Relaxed structures from a DFT study of cleavage through a sheet of Zn on Al sites in the (111) plane of Al (Fm-3m); 3.63 Zn per nm² or 1 per 4 primitive cells of the plane, neutral cell, cut between atomic planes 2.30 Å apart

They can include metastable forms, forms that only their symmetry keeps from distorting, and reference structures, such as a clean host or a free molecule. Many lattices were held, and may come from another functional. Learned potentials proposed many of the starting structures, and made any amorphous part.

A slab (27 Al and 1 Zn atoms), relaxed in r2SCAN with the first 4 atoms held:
28
Lattice="5.6401 0 0 2.82 4.8844 0 0 0 26.3" pbc="T T F"
Al 1.408 0.814 13.158
Al 4.228 0.814 13.158
Al 2.818 3.256 13.158
Al 5.638 3.256 13.158
Al 1.408 0.811 6.199
Al 4.228 0.812 6.196
Al 2.819 3.252 6.196
Al 5.638 3.252 6.196
Al 2.819 1.626 8.531
Al 5.638 1.626 8.531
Al 4.228 4.068 8.531
Al 7.048 4.068 8.528
Al 4.228 2.441 10.84
Al 7.048 2.441 10.84
Al 5.639 4.883 10.84
Al 8.458 4.883 10.84
Al 2.817 1.631 15.488
Al 5.639 1.631 15.488
Al 4.228 4.074 15.488
Al 7.048 4.073 15.493
Al 2.817 0.006 17.788
Al 5.64 0.006 17.788
Al 4.228 2.447 17.784
Al 7.048 2.445 17.789
Zn 1.408 0.829 20.108
Al 4.228 0.826 20.119
Al 2.82 3.267 20.119
Al 5.637 3.267 20.119

A periodic cell of the crystal with a sheet of the guest (Al27Zn), relaxed in r2SCAN with its height free:
{"group": "R-3m", "cell": {"a": 5.64, "c": 48.314}, "sites": [["Al", "6c", 0, 0, 0.1429], ["Al", "6c", 0, 0, 0.2858], ["Al", "6c", 0, 0, 0.4285], ["Al", "9e", 0, 0.5, 0], ["Al", "18h", 0, 0.5, 0.5715], ["Al", "18h", 0.0002, 0.5001, 0.1429], ["Al", "18h", 0.0002, 0.5001, 0.7141], ["Zn", "3a", 0, 0, 0]]}
